Relaxed structures: P63/mcm Y5Ge3(10-10) on Fm-3m Cu(111)

2 cells of Y5Ge3(10-10) on 20 of Cu(111), with [1-210] along [2-1-1]; the film is strained by +3.2% and −1.7% in the plane and −0.4% along its normal. The learned potential PET-MAD placed the film on the substrate, for up to three pairs of terminations. DFT then relaxed up to 6 Å on each side of the interface, with the rest of the substrate held and the rest of the film rigid, and the same atoms of each slab alone.

The interface (120 Cu, 24 Ge and 40 Y atoms), relaxed in r2SCAN+rVV10:
184
Lattice="-7.5718 4.3716 0 -6.3098 -10.929 0 0 0 38.4" pbc="T T F"
Cu -8.833 -8.019 6.692
Cu -6.309 -8.019 6.692
Cu -12.619 -5.834 6.692
Cu -10.095 -5.834 6.692
Cu -7.571 -5.834 6.692
Cu -5.047 -5.834 6.692
Cu -11.357 -3.648 6.692
Cu -8.833 -3.648 6.692
Cu -6.309 -3.648 6.692
Cu -3.785 -3.648 6.692
Cu -10.095 -1.462 6.692
Cu -7.571 -1.462 6.692
Cu -5.047 -1.462 6.692
Cu -2.523 -1.462 6.692
Cu -8.833 0.724 6.692
Cu -6.309 0.724 6.692
Cu -3.785 0.724 6.692
Cu -1.261 0.724 6.692
Cu -7.571 2.909 6.692
Cu -5.047 2.909 6.692
Cu -6.31 -9.477 8.72
Cu -10.096 -7.291 8.72
Cu -7.572 -7.291 8.72
Cu -5.048 -7.291 8.72
Cu -11.358 -5.105 8.72
Cu -8.834 -5.106 8.72
Cu -6.31 -5.106 8.72
Cu -3.786 -5.106 8.72
Cu -10.096 -2.92 8.72
Cu -7.572 -2.92 8.72
Cu -5.048 -2.92 8.72
Cu -2.524 -2.92 8.72
Cu -8.834 -0.734 8.72
Cu -6.31 -0.734 8.72
Cu -3.786 -0.734 8.72
Cu -1.262 -0.734 8.72
Cu -7.572 1.452 8.72
Cu -5.048 1.452 8.72
Cu -2.524 1.452 8.72
Cu -6.31 3.638 8.72
Cu -10.091 -8.741 10.752
Cu -7.567 -8.741 10.752
Cu -13.877 -6.555 10.752
Cu -11.353 -6.555 10.752
Cu -8.829 -6.555 10.752
Cu -6.305 -6.555 10.752
Cu -12.615 -4.369 10.752
Cu -10.091 -4.369 10.752
Cu -7.567 -4.369 10.752
Cu -5.043 -4.369 10.752
Cu -11.353 -2.184 10.752
Cu -8.829 -2.184 10.752
Cu -6.305 -2.184 10.752
Cu -3.781 -2.184 10.752
Cu -10.091 0.002 10.752
Cu -7.567 0.002 10.752
Cu -5.043 0.002 10.752
Cu -2.519 0.002 10.752
Cu -8.829 2.188 10.752
Cu -6.305 2.188 10.752
Cu -7.56 -10.193 12.813
Cu -8.841 -8.007 12.793
Cu -6.306 -8.011 12.823
Cu -12.614 -5.816 12.833
Cu -10.107 -5.817 12.787
Cu -7.577 -5.817 12.793
Cu -5.044 -5.834 12.814
Cu -11.361 -3.645 12.835
Cu -8.828 -3.627 12.795
Cu -6.295 -3.64 12.802
Cu -3.782 -3.645 12.8
Cu -10.102 -1.456 12.786
Cu -7.555 -1.457 12.779
Cu -5.029 -1.462 12.8
Cu -2.515 -1.45 12.8
Cu -8.832 0.733 12.778
Cu -6.295 0.723 12.779
Cu -3.775 0.723 12.803
Cu -7.572 2.928 12.784
Cu -5.053 2.909 12.795
Cu -8.83 -9.454 14.83
Cu -10.145 -7.262 14.813
Cu -7.612 -7.256 14.828
Cu -8.876 -5.061 14.811
Cu -6.32 -5.101 14.828
Cu -7.54 -2.897 14.836
Cu -2.516 -2.912 14.827
Cu -6.259 -0.75 14.824
Cu -8.815 -0.742 14.775
Cu -5.037 1.429 14.837
Cu -7.544 1.457 14.773
Cu -6.331 3.64 14.848
Cu -6.321 -9.46 14.906
Cu -5.06 -7.273 14.909
Cu -11.368 -5.089 14.931
Cu -3.784 -5.083 14.862
Cu -10.101 -2.885 14.853
Cu -5.024 -2.922 14.868
Cu -3.76 -0.736 14.87
Cu -1.269 -0.729 14.86
Cu -7.512 -0.027 16.745
Cu -10.092 -8.698 16.821
Cu -9.001 -6.453 16.835
Cu -7.61 -4.382 16.813
Cu -9.985 -0.012 16.848
Cu -8.757 2.109 16.847
Cu -7.63 -8.662 16.917
Cu -6.408 -6.531 16.921
Cu -3.773 -6.483 16.932
Cu -8.723 -2.159 16.872
Cu -3.688 -2.239 16.926
Cu -0.047 -0.044 16.927
Cu -6.263 2.081 16.866
Cu -5.075 -8.724 17.022
Cu -11.462 -6.565 16.981
Cu -5.106 -4.413 16.951
Cu -10.141 -4.271 16.985
Cu -6.272 -2.217 16.962
Cu -4.992 -0.016 16.966
Cu -2.506 0.076 16.957
Ge -8.081 -7.01 18.925
Ge -9.818 -2.517 18.932
Ge -4.966 -1.517 18.927
Ge -6.53 3.183 18.931
Y -6.717 -9.609 19.425
Y -5.144 -6.89 19.429
Y -3.572 -4.157 19.364
Y -1.988 -1.407 19.368
Y -7.484 -0.068 19.536
Y -10.625 -5.538 19.631
Y -7.21 -3.852 19.569
Y -4.071 1.59 19.573
Y -7.925 -7.099 21.673
Ge -5.231 -4.99 21.68
Ge -12.615 -4.392 21.702
Y -9.927 -2.29 21.672
Y -4.769 -1.636 21.673
Ge -2.093 0.446 21.681
Ge -9.461 1.074 21.656
Y -6.781 3.163 21.671
Y -10.639 -5.533 23.447
Y -7.219 -3.866 23.431
Y -7.485 -0.066 23.42
Y -4.063 1.601 23.432
Y -6.721 -9.614 24.072
Y -5.141 -6.884 24.07
Y -3.567 -4.15 24.072
Y -1.986 -1.42 24.07
Ge -8.243 -6.912 24.513
Ge -9.612 -2.478 24.515
Ge -5.088 -1.447 24.513
Ge -6.457 2.987 24.515
Ge -12.027 -4.728 26.094
Ge -5.828 -4.67 26.093
Ge -8.873 0.736 26.094
Ge -2.673 0.794 26.093
Y -10.505 -7.432 26.535
Y -8.932 -4.698 26.536
Y -7.35 -1.967 26.535
Y -5.777 0.767 26.536
Y -6.845 -7.724 27.173
Y -3.69 -2.26 27.173
Y -11.017 -1.674 27.173
Y -7.862 3.791 27.173
Y -11.659 -4.946 28.934
Y -6.208 -4.451 28.933
Y -8.504 0.519 28.934
Y -3.053 1.014 28.933
Ge -8.824 -6.58 28.952
Ge -9.036 -2.808 28.953
Ge -5.669 -1.115 28.952
Ge -5.881 2.656 28.953
Y -6.805 -7.758 30.923
Y -3.497 -6.025 30.929
Y -3.65 -2.294 30.923
Y -0.342 -0.56 30.929
Y -10.509 -7.424 31.325
Y -8.927 -4.697 31.317
Y -7.354 -1.959 31.325
Y -5.772 0.767 31.317
Ge -11.877 -4.806 31.736
Ge -5.972 -4.569 31.732
Ge -8.722 0.659 31.736
Ge -2.817 0.895 31.732

The strained slab of P63/mcm Y5Ge3(10-10) alone (24 Ge and 40 Y atoms), relaxed in r2SCAN+rVV10:
64
Lattice="-7.5718 4.3716 0 -6.3098 -10.929 0 0 0 25.92" pbc="T T F"
Ge -8.042 -6.957 6.505
Ge -9.759 -2.318 6.505
Ge -4.884 -1.488 6.504
Ge -6.604 3.146 6.505
Y -6.75 -9.587 6.993
Y -5.112 -6.889 6.997
Y -3.597 -4.121 6.989
Y -1.956 -1.425 6.999
Y -10.625 -5.614 7.337
Y -7.308 -3.887 7.336
Y -7.47 -0.15 7.338
Y -4.151 1.579 7.336
Ge -5.068 -8.757 9.327
Y -7.923 -7.107 9.315
Ge -5.234 -5.015 9.326
Ge -1.914 -3.294 9.327
Y -9.951 -2.292 9.314
Y -4.769 -1.641 9.314
Ge -2.08 0.449 9.327
Y -6.794 3.172 9.315
Y -10.646 -5.526 11.079
Y -7.221 -3.861 11.079
Y -7.492 -0.062 11.079
Y -4.066 1.603 11.079
Y -6.727 -9.613 11.728
Y -5.147 -6.882 11.726
Y -3.572 -4.148 11.728
Y -1.992 -1.418 11.726
Ge -8.248 -6.91 12.169
Ge -9.618 -2.476 12.172
Ge -5.094 -1.446 12.169
Ge -6.463 2.989 12.172
Ge -5.834 -4.668 13.75
Ge -2.679 0.796 13.75
Ge -12.033 -4.727 13.75
Ge -8.878 0.738 13.75
Y -10.511 -7.43 14.191
Y -8.938 -4.696 14.192
Y -7.356 -1.965 14.191
Y -5.783 0.768 14.192
Y -6.851 -7.722 14.829
Y -3.696 -2.258 14.829
Y -11.023 -1.672 14.83
Y -7.868 3.792 14.83
Ge -8.829 -6.578 16.608
Y -11.665 -4.944 16.59
Y -6.213 -4.449 16.59
Ge -9.042 -2.807 16.61
Ge -5.674 -1.114 16.608
Y -8.51 0.521 16.59
Y -3.058 1.016 16.59
Ge -5.887 2.658 16.61
Y -6.811 -7.756 18.58
Y -3.502 -6.023 18.585
Y -3.656 -2.292 18.58
Y -0.347 -0.559 18.585
Y -10.515 -7.422 18.981
Y -8.932 -4.696 18.974
Y -7.36 -1.957 18.981
Y -5.777 0.769 18.974
Ge -11.883 -4.804 19.393
Ge -5.978 -4.568 19.388
Ge -8.728 0.66 19.393
Ge -2.823 0.897 19.388

The interface (120 Cu, 24 Ge and 40 Y atoms), relaxed in r2SCAN+rVV10:
184
Lattice="-7.5718 4.3716 0 -6.3098 -10.929 0 0 0 38.4" pbc="T T F"
Cu -8.833 -8.019 6.659
Cu -6.309 -8.019 6.659
Cu -12.619 -5.834 6.659
Cu -10.095 -5.834 6.659
Cu -7.571 -5.834 6.659
Cu -5.047 -5.834 6.659
Cu -11.357 -3.648 6.659
Cu -8.833 -3.648 6.659
Cu -6.309 -3.648 6.659
Cu -3.785 -3.648 6.659
Cu -10.095 -1.462 6.659
Cu -7.571 -1.462 6.659
Cu -5.047 -1.462 6.659
Cu -2.523 -1.462 6.659
Cu -8.833 0.724 6.659
Cu -6.309 0.724 6.659
Cu -3.785 0.724 6.659
Cu -1.261 0.724 6.659
Cu -7.571 2.909 6.659
Cu -5.047 2.909 6.659
Cu -6.31 -9.477 8.686
Cu -10.096 -7.291 8.686
Cu -7.572 -7.291 8.686
Cu -5.048 -7.291 8.686
Cu -11.358 -5.105 8.686
Cu -8.834 -5.106 8.686
Cu -6.31 -5.106 8.686
Cu -3.786 -5.106 8.686
Cu -10.096 -2.92 8.686
Cu -7.572 -2.92 8.686
Cu -5.048 -2.92 8.686
Cu -2.524 -2.92 8.686
Cu -8.834 -0.734 8.686
Cu -6.31 -0.734 8.686
Cu -3.786 -0.734 8.686
Cu -1.262 -0.734 8.686
Cu -7.572 1.452 8.686
Cu -5.048 1.452 8.686
Cu -2.524 1.452 8.686
Cu -6.31 3.638 8.686
Cu -10.091 -8.741 10.719
Cu -7.567 -8.741 10.719
Cu -13.877 -6.555 10.719
Cu -11.353 -6.555 10.719
Cu -8.829 -6.555 10.719
Cu -6.305 -6.555 10.719
Cu -12.615 -4.369 10.719
Cu -10.091 -4.369 10.719
Cu -7.567 -4.369 10.719
Cu -5.043 -4.369 10.719
Cu -11.353 -2.184 10.719
Cu -8.829 -2.184 10.719
Cu -6.305 -2.184 10.719
Cu -3.781 -2.184 10.719
Cu -10.091 0.002 10.719
Cu -7.567 0.002 10.719
Cu -5.043 0.002 10.719
Cu -2.519 0.002 10.719
Cu -8.829 2.188 10.719
Cu -6.305 2.188 10.719
Cu -11.367 -8.002 12.749
Cu -5.035 -5.824 12.739
Cu -6.32 -3.63 12.73
Cu -3.78 -3.646 12.739
Cu -7.533 -10.216 12.766
Cu -8.832 -8.016 12.752
Cu -6.315 -8.023 12.774
Cu -12.605 -5.817 12.803
Cu -10.095 -5.809 12.751
Cu -7.579 -5.835 12.768
Cu -11.337 -3.648 12.766
Cu -8.83 -3.641 12.77
Cu -10.084 -1.457 12.804
Cu -7.565 -1.45 12.77
Cu -5.04 -1.438 12.77
Cu -2.513 -1.437 12.771
Cu -8.813 0.724 12.765
Cu -6.32 0.727 12.753
Cu -3.778 0.739 12.752
Cu -7.569 2.906 12.804
Cu -8.749 -9.513 14.741
Cu -5.011 -7.294 14.733
Cu -10.116 -7.234 14.743
Cu -6.291 -5.063 14.725
Cu -5.066 -2.937 14.729
Cu -2.492 -2.928 14.728
Cu -5.095 1.463 14.743
Cu -12.627 -7.273 14.833
Cu -7.604 -7.306 14.819
Cu -8.856 -5.102 14.824
Cu -3.81 -5.077 14.829
Cu -7.593 -2.892 14.798
Cu -6.312 -0.696 14.828
Cu -3.776 -0.676 14.816
Cu -6.279 -9.465 14.896
Cu -11.339 -5.079 14.892
Cu -10.078 -2.928 14.858
Cu -8.804 -0.724 14.857
Cu -1.247 -0.744 14.898
Cu -7.573 1.443 14.892
Cu -10.037 -8.766 16.536
Cu -6.231 -6.501 16.616
Cu -3.784 -2.262 16.61
Cu -7.524 -4.423 16.734
Cu -6.234 -2.186 16.746
Cu -3.774 -6.529 16.823
Cu -2.531 -4.375 16.816
Cu -11.354 -6.577 16.909
Cu -8.849 -6.588 16.922
Cu -5.018 0.044 16.916
Cu -6.282 2.209 16.91
Cu -7.551 -8.775 16.986
Cu -5.009 -8.647 16.968
Cu -13.845 -6.571 16.974
Cu -1.317 -2.253 16.96
Cu -8.859 -2.161 16.974
Cu -2.479 0.011 17.005
Cu -10.041 -4.409 17.104
Cu -7.501 -0.012 17.119
Cu -5.01 -4.381 17.439
Y -6.887 -6.872 19.098
Y -7.283 -3.101 19.113
Y -3.821 -1.547 19.098
Y -4.052 2.33 19.057
Y -12.443 -5.577 19.471
Y -10.892 -2.824 19.489
Y -9.331 -0.109 19.485
Y -7.711 2.608 19.471
Ge -9.341 -5.543 19.882
Ge -6.199 -0.091 19.883
Ge -1.66 0.941 19.881
Ge -4.872 -4.488 20.011
Ge -5.537 -7.764 21.595
Ge -8.653 -2.305 21.612
Ge -2.37 -2.276 21.593
Ge -5.475 3.145 21.581
Y -8.663 -7.766 22.015
Y -3.933 0.435 22.011
Y -7.1 -5.023 22.052
Y -5.525 -2.292 22.056
Y -3.45 -5.31 22.617
Y -10.733 -4.749 22.605
Y -0.284 0.148 22.6
Y -7.582 0.713 22.606
Y -5.94 -7.511 24.439
Ge -8.726 -5.905 24.439
Ge -5.457 -4.153 24.438
Y -8.244 -2.55 24.439
Y -2.785 -2.046 24.439
Ge -5.571 -0.44 24.439
Ge -2.302 1.311 24.438
Y -5.089 2.915 24.439
Y -3.435 -5.321 26.225
Y -10.752 -4.743 26.225
Y -0.28 0.143 26.225
Y -7.597 0.722 26.225
Y -8.666 -7.765 26.86
Y -7.092 -5.031 26.863
Y -5.511 -2.3 26.86
Y -3.937 0.434 26.863
Ge -5.576 -7.723 27.284
Ge -8.597 -2.337 27.283
Ge -2.421 -2.259 27.284
Ge -5.442 3.128 27.283
Ge -9.322 -5.562 29.028
Ge -4.845 -4.505 29.026
Ge -6.167 -0.098 29.028
Ge -1.69 0.959 29.026
Y -12.449 -5.582 29.246
Y -10.871 -2.851 29.24
Y -9.294 -0.118 29.246
Y -7.716 2.614 29.24
Y -6.936 -6.943 29.918
Y -7.238 -3.123 29.924
Y -3.781 -1.478 29.918
Y -4.083 2.341 29.924
Ge -5.041 -8.039 31.591
Ge -1.886 -2.574 31.591
Ge -9.14 -2.034 31.596
Ge -5.985 3.43 31.596
Y -10.166 -5.067 31.816
Y -4.008 -4.99 31.813
Y -7.011 0.398 31.816
Y -0.853 0.475 31.813

The strained slab of P63/mcm Y5Ge3(10-10) alone (24 Ge and 40 Y atoms), relaxed in r2SCAN+rVV10:
64
Lattice="-7.5718 4.3716 0 -6.3098 -10.929 0 0 0 25.92" pbc="T T F"
Y -6.846 -6.976 6.586
Y -7.304 -3.072 6.586
Y -3.695 -1.518 6.587
Y -4.147 2.394 6.586
Y -12.456 -5.576 7.073
Y -10.859 -2.854 7.079
Y -9.299 -0.114 7.078
Y -7.702 2.608 7.077
Ge -9.294 -5.583 7.283
Ge -4.871 -4.492 7.282
Ge -6.139 -0.119 7.283
Ge -1.715 0.971 7.283
Ge -5.543 -7.739 9.121
Ge -8.614 -2.324 9.121
Ge -2.389 -2.275 9.121
Ge -5.458 3.142 9.12
Y -8.652 -7.768 9.502
Y -7.084 -5.031 9.5
Y -5.5 -2.303 9.504
Y -3.929 0.433 9.497
Y -3.435 -5.32 10.128
Y -10.73 -4.756 10.127
Y -0.279 0.144 10.127
Y -7.575 0.71 10.128
Y -5.93 -7.516 11.945
Ge -8.716 -5.91 11.945
Ge -5.447 -4.158 11.944
Y -8.234 -2.554 11.945
Y -2.775 -2.051 11.945
Ge -5.561 -0.445 11.945
Ge -2.292 1.306 11.944
Y -5.079 2.91 11.945
Y -3.425 -5.326 13.731
Y -10.742 -4.748 13.731
Y -0.27 0.138 13.731
Y -7.587 0.717 13.731
Y -8.656 -7.77 14.367
Y -7.082 -5.035 14.369
Y -5.501 -2.305 14.367
Y -3.927 0.429 14.369
Ge -5.566 -7.728 14.79
Ge -8.588 -2.342 14.789
Ge -2.412 -2.264 14.79
Ge -5.433 3.123 14.789
Ge -9.312 -5.567 16.534
Ge -4.835 -4.51 16.532
Ge -6.157 -0.103 16.534
Ge -1.681 0.954 16.532
Y -10.861 -2.856 16.746
Y -7.706 2.609 16.746
Y -12.439 -5.587 16.753
Y -9.284 -0.123 16.753
Y -6.926 -6.948 17.424
Y -7.228 -3.128 17.43
Y -3.771 -1.483 17.424
Y -4.073 2.336 17.43
Ge -5.031 -8.043 19.097
Ge -1.876 -2.579 19.097
Ge -9.13 -2.039 19.102
Ge -5.975 3.425 19.102
Y -10.156 -5.071 19.322
Y -3.998 -4.995 19.319
Y -7.002 0.393 19.322
Y -0.843 0.47 19.319

The interface (120 Cu, 24 Ge and 40 Y atoms), relaxed in r2SCAN+rVV10:
184
Lattice="-7.5718 4.3716 0 -6.3098 -10.929 0 0 0 38.4" pbc="T T F"
Cu -8.833 -8.019 6.781
Cu -6.309 -8.019 6.781
Cu -12.619 -5.834 6.781
Cu -10.095 -5.834 6.781
Cu -7.571 -5.834 6.781
Cu -5.047 -5.834 6.781
Cu -11.357 -3.648 6.781
Cu -8.833 -3.648 6.781
Cu -6.309 -3.648 6.781
Cu -3.785 -3.648 6.781
Cu -10.095 -1.462 6.781
Cu -7.571 -1.462 6.781
Cu -5.047 -1.462 6.781
Cu -2.523 -1.462 6.781
Cu -8.833 0.724 6.781
Cu -6.309 0.724 6.781
Cu -3.785 0.724 6.781
Cu -1.261 0.724 6.781
Cu -7.571 2.909 6.781
Cu -5.047 2.909 6.781
Cu -6.31 -9.477 8.809
Cu -10.096 -7.291 8.809
Cu -7.572 -7.291 8.809
Cu -5.048 -7.291 8.809
Cu -11.358 -5.105 8.809
Cu -8.834 -5.106 8.809
Cu -6.31 -5.106 8.809
Cu -3.786 -5.106 8.809
Cu -10.096 -2.92 8.809
Cu -7.572 -2.92 8.809
Cu -5.048 -2.92 8.809
Cu -2.524 -2.92 8.809
Cu -8.834 -0.734 8.809
Cu -6.31 -0.734 8.809
Cu -3.786 -0.734 8.809
Cu -1.262 -0.734 8.809
Cu -7.572 1.452 8.809
Cu -5.048 1.452 8.809
Cu -2.524 1.452 8.809
Cu -6.31 3.638 8.809
Cu -10.091 -8.741 10.841
Cu -7.567 -8.741 10.841
Cu -13.877 -6.555 10.841
Cu -11.353 -6.555 10.841
Cu -8.829 -6.555 10.841
Cu -6.305 -6.555 10.841
Cu -12.615 -4.369 10.841
Cu -10.091 -4.369 10.841
Cu -7.567 -4.369 10.841
Cu -5.043 -4.369 10.841
Cu -11.353 -2.184 10.841
Cu -8.829 -2.184 10.841
Cu -6.305 -2.184 10.841
Cu -3.781 -2.184 10.841
Cu -10.091 0.002 10.841
Cu -7.567 0.002 10.841
Cu -5.043 0.002 10.841
Cu -2.519 0.002 10.841
Cu -8.829 2.188 10.841
Cu -6.305 2.188 10.841
Cu -11.361 -8.003 12.836
Cu -7.578 -10.195 12.907
Cu -8.832 -8.011 12.898
Cu -6.311 -8.005 12.85
Cu -12.61 -5.815 12.91
Cu -10.106 -5.813 12.914
Cu -7.574 -5.823 12.889
Cu -5.048 -5.812 12.894
Cu -11.352 -3.648 12.908
Cu -8.833 -3.634 12.853
Cu -6.314 -3.64 12.898
Cu -3.785 -3.628 12.877
Cu -7.584 -1.452 12.891
Cu -2.526 -1.456 12.867
Cu -10.094 -1.444 12.9
Cu -5.057 -1.441 12.875
Cu -8.82 0.729 12.919
Cu -6.319 0.741 12.905
Cu -3.778 0.745 12.892
Cu -7.576 2.913 12.907
Cu -6.314 -9.402 14.894
Cu -12.579 -7.307 14.883
Cu -10.153 -7.306 14.883
Cu -7.548 -7.292 14.907
Cu -5.081 -7.292 14.886
Cu -8.836 -5.029 14.897
Cu -3.786 -5.048 14.914
Cu -10.048 -2.922 14.899
Cu -7.59 -2.917 14.932
Cu -5.059 -2.893 14.912
Cu -2.51 -2.905 14.925
Cu -6.358 -0.728 14.908
Cu -3.777 -0.711 14.887
Cu -1.316 -0.745 14.918
Cu -5.047 1.518 14.882
Cu -8.831 -9.445 15.042
Cu -6.331 -5.104 14.983
Cu -8.829 -0.729 15.01
Cu -11.359 -5.091 15.11
Cu -7.567 1.466 15.059
Cu -13.832 -6.531 16.657
Cu -8.902 -6.536 16.657
Cu -11.351 -2.25 16.712
Cu -5.072 0.096 16.734
Cu -6.379 -2.213 16.926
Cu -3.817 -2.144 16.924
Cu -5.027 -4.355 16.967
Cu -10.045 0.075 16.993
Cu -6.308 -6.537 17.098
Cu -7.619 -4.353 17.105
Cu -2.547 0.004 17.098
Cu -8.813 2.208 17.112
Cu -10.142 -8.694 17.158
Cu -7.581 -8.723 17.199
Cu -12.609 -4.373 17.192
Cu -8.865 -2.153 17.157
Cu -7.554 -0.007 17.19
Cu -6.324 2.204 17.215
Cu -11.371 -6.542 17.296
Cu -10.091 -4.338 17.254
Y -8.657 -6.396 19.136
Y -3.543 -5.773 19.116
Ge -6.113 -4.201 19.141
Ge -2.78 -2.439 19.114
Y -5.349 -0.876 19.113
Y -0.237 -0.179 19.131
Ge -6.055 -7.886 19.244
Ge -2.85 1.301 19.228
Y -11.544 -4.674 20.748
Y -8.105 -3.007 20.7
Y -8.362 0.766 20.691
Y -4.932 2.44 20.737
Y -6.056 -6.024 21.52
Y -4.445 -3.308 21.463
Y -2.839 -0.583 21.498
Y -7.611 -8.765 21.571
Ge -9.182 -6.035 21.907
Ge -10.452 -1.662 21.883
Ge -6.014 -0.572 21.878
Ge -7.288 3.803 21.902
Ge -5.311 -8.255 23.476
Ge -6.727 -3.789 23.456
Ge -2.169 -2.813 23.452
Ge -3.592 1.642 23.471
Y -11.388 -6.582 23.91
Y -9.815 -3.849 23.91
Y -8.233 -1.118 23.91
Y -6.66 1.616 23.91
Y -7.732 -6.868 24.547
Y -4.321 -5.201 24.547
Y -4.577 -1.404 24.547
Y -1.166 0.263 24.547
Y -4.971 -8.47 26.334
Ge -9.756 -5.702 26.333
Y -7.084 -3.595 26.334
Y -1.816 -3.005 26.334
Ge -9.869 -1.989 26.334
Ge -6.601 -0.238 26.333
Y -3.929 1.869 26.334
Ge -6.714 3.475 26.334
Y -7.736 -6.868 28.117
Y -4.323 -5.198 28.116
Y -4.581 -1.404 28.117
Y -1.168 0.266 28.116
Y -11.391 -6.576 28.752
Y -9.805 -3.848 28.751
Y -8.236 -1.112 28.752
Y -6.651 1.617 28.751
Ge -5.345 -8.243 29.174
Ge -6.698 -3.813 29.173
Ge -2.191 -2.779 29.174
Ge -3.543 1.651 29.173
Ge -9.153 -6.051 30.939
Ge -10.464 -1.65 30.94
Ge -5.998 -0.586 30.939
Ge -7.309 3.814 30.94
Y -7.596 -8.768 31.153
Y -6.033 -6.03 31.152
Y -4.441 -3.303 31.153
Y -2.878 -0.566 31.152
Y -11.586 -4.629 31.677
Y -8.021 -3.048 31.681
Y -8.431 0.835 31.677
Y -4.866 2.416 31.681

The strained slab of P63/mcm Y5Ge3(10-10) alone (24 Ge and 40 Y atoms), relaxed in r2SCAN+rVV10:
64
Lattice="-7.5718 4.3716 0 -6.3098 -10.929 0 0 0 25.92" pbc="T T F"
Y -8.316 -6.526 6.55
Y -3.765 -5.508 6.549
Y -5.161 -1.062 6.55
Y -0.61 -0.043 6.549
Ge -5.89 -7.93 6.813
Ge -6.195 -4.109 6.814
Ge -2.735 -2.465 6.813
Ge -3.041 1.355 6.814
Y -11.571 -4.65 8.516
Y -8.086 -3.019 8.516
Y -8.416 0.815 8.516
Y -4.931 2.445 8.516
Y -7.621 -8.75 9.165
Y -6.04 -6.02 9.162
Y -4.466 -3.286 9.165
Y -2.885 -0.555 9.162
Ge -9.163 -6.037 9.359
Ge -10.492 -1.628 9.358
Ge -6.008 -0.573 9.359
Ge -7.337 3.837 9.358
Ge -5.349 -8.242 11.138
Ge -6.739 -3.798 11.138
Ge -2.194 -2.778 11.138
Ge -3.584 1.667 11.138
Y -11.404 -6.566 11.551
Y -9.831 -3.832 11.552
Y -8.249 -1.101 11.551
Y -6.676 1.633 11.552
Y -7.748 -6.852 12.188
Y -4.337 -5.184 12.189
Y -4.593 -1.387 12.188
Y -1.182 0.28 12.189
Y -4.987 -8.453 13.975
Ge -9.771 -5.685 13.974
Y -7.1 -3.578 13.976
Y -1.832 -2.989 13.975
Ge -9.885 -1.972 13.975
Ge -6.617 -0.221 13.974
Y -3.945 1.886 13.976
Ge -6.73 3.492 13.975
Y -7.752 -6.852 15.759
Y -4.339 -5.182 15.757
Y -4.597 -1.387 15.759
Y -1.184 0.283 15.757
Y -11.406 -6.559 16.393
Y -9.821 -3.831 16.393
Y -8.252 -1.095 16.393
Y -6.666 1.633 16.393
Ge -5.361 -8.227 16.816
Ge -6.714 -3.797 16.815
Ge -2.206 -2.762 16.816
Ge -3.559 1.668 16.815
Ge -9.169 -6.034 18.581
Ge -10.48 -1.633 18.581
Ge -6.014 -0.569 18.581
Ge -7.325 3.831 18.581
Y -7.612 -8.751 18.795
Y -6.048 -6.013 18.794
Y -4.457 -3.287 18.795
Y -2.894 -0.549 18.794
Y -11.602 -4.613 19.318
Y -8.037 -3.032 19.322
Y -8.447 0.852 19.318
Y -4.882 2.433 19.322
